Relaxed surfaces of Zr3Te4 (P63/m)

Miller indices refer to the conventional cell with roughly a = 11.2 Å, c = 3.9 Å. A slab's termination, or an adsorbate's site, needn't be the most stable one. Unless it was free, the lattice is the bulk crystal's, which may come from another functional.

A (10-10) slab (8 Te and 6 Zr atoms), relaxed in r2SCAN with the first 4 atoms held:
14
Lattice="3.9962 0 0 0 11.1215 0 0 0 23.0321" pbc="T T F"
Te 2.997 7.777 11.559
Te 0.999 0 11.94
Te 0.999 4.219 12.063
Zr 2.997 2.122 12.227
Zr 0.999 0.508 7.879
Te 0.999 8.925 8.121
Te 2.997 2.075 9.231
Zr 2.997 10.302 9.898
Zr 0.999 6.775 13.513
Zr 2.997 9.891 13.632
Zr 0.999 3.54 14.753
Te 2.997 1.432 15.079
Te 2.997 5.569 15.416
Te 0.999 8.915 15.455

A (10-10) slab (8 Te and 6 Zr atoms), relaxed in r2SCAN with the first 5 atoms held:
14
Lattice="3.9962 0 0 0 11.1215 0 0 0 23.0321" pbc="T T F"
Zr 0.999 0.508 6.629
Te 0.999 8.925 6.871
Te 2.997 2.075 7.981
Zr 2.997 10.302 8.648
Te 2.997 7.777 10.309
Te 0.999 0.084 10.617
Te 0.999 4.318 10.615
Zr 2.997 2.193 10.932
Zr 0.999 6.795 12.22
Zr 2.997 9.956 12.315
Zr 0.999 3.579 13.336
Te 2.997 1.482 13.771
Te 2.997 5.578 14.091
Te 0.999 8.962 14.135

A (10-10) slab with H added as an adsorbate (1 H, 16 Te and 12 Zr atoms), relaxed in r2SCAN with the first 20 atoms held:
29
Lattice="7.9924 0 0 0 11.1215 0 0 0 23.0321" pbc="T T F"
Te 0.999 8.915 6.327
Te 4.995 8.915 6.327
Te 2.997 5.569 6.366
Te 6.993 5.569 6.366
Te 2.997 1.432 6.703
Te 6.993 1.432 6.703
Zr 0.999 3.54 7.029
Zr 4.995 3.54 7.029
Zr 2.997 9.891 8.15
Zr 6.993 9.891 8.15
Zr 0.999 6.775 8.269
Zr 4.995 6.775 8.269
Zr 2.997 2.122 9.555
Zr 6.993 2.122 9.555
Te 0.999 4.219 9.719
Te 4.995 4.219 9.719
Te 0.999 0 9.842
Te 4.995 0 9.842
Te 2.997 7.777 10.223
Te 6.993 7.777 10.223
Zr 6.994 10.242 11.851
Zr 2.997 10.407 11.936
Te 2.997 2.205 12.47
Te 6.992 1.848 12.837
Te 0.977 9.013 13.643
Te 5.018 9.014 13.643
Zr 1.371 0.588 14.09
Zr 4.622 0.588 14.091
H 2.996 0.809 15.314

A (10-10) slab (16 Te and 12 Zr atoms), relaxed in r2SCAN with the first 20 atoms held:
28
Lattice="7.9924 0 0 0 11.1215 0 0 0 23.0321" pbc="T T F"
Te 0.999 8.915 6.327
Te 4.995 8.915 6.327
Te 2.997 5.569 6.366
Te 6.993 5.569 6.366
Te 2.997 1.432 6.703
Te 6.993 1.432 6.703
Zr 0.999 3.54 7.029
Zr 4.995 3.54 7.029
Zr 2.997 9.891 8.15
Zr 6.993 9.891 8.15
Zr 0.999 6.775 8.269
Zr 4.995 6.775 8.269
Zr 2.997 2.122 9.555
Zr 6.993 2.122 9.555
Te 0.999 4.219 9.719
Te 4.995 4.219 9.719
Te 0.999 0 9.842
Te 4.995 0 9.842
Te 2.997 7.777 10.223
Te 6.993 7.777 10.223
Zr 6.994 10.259 11.891
Zr 2.997 10.354 11.904
Te 2.997 2.169 12.47
Te 6.992 1.96 12.683
Te 0.978 8.946 13.656
Te 5.016 8.947 13.656
Zr 1.259 0.529 13.954
Zr 4.734 0.53 13.956

A (10-10) slab with N added as an adsorbate (1 N, 16 Te and 12 Zr atoms), relaxed in r2SCAN with the first 20 atoms held:
29
Lattice="7.9924 0 0 0 11.1215 0 0 0 23.0321" pbc="T T F"
Te 0.999 8.915 6.327
Te 4.995 8.915 6.327
Te 2.997 5.569 6.366
Te 6.993 5.569 6.366
Te 2.997 1.432 6.703
Te 6.993 1.432 6.703
Zr 0.999 3.54 7.029
Zr 4.995 3.54 7.029
Zr 2.997 9.891 8.15
Zr 6.993 9.891 8.15
Zr 0.999 6.775 8.269
Zr 4.995 6.775 8.269
Zr 2.997 2.122 9.555
Zr 6.993 2.122 9.555
Te 0.999 4.219 9.719
Te 4.995 4.219 9.719
Te 0.999 0 9.842
Te 4.995 0 9.842
Te 2.997 7.777 10.223
Te 6.993 7.777 10.223
Zr 2.998 10.263 11.851
Zr 6.992 10.354 11.863
Te 6.992 2.165 12.421
Te 2.998 1.878 12.863
Te 1.02 9.106 13.613
Te 4.973 9.106 13.613
Zr 0.56 0.694 14.272
Zr 5.434 0.695 14.273
N 6.994 0.79 15.396
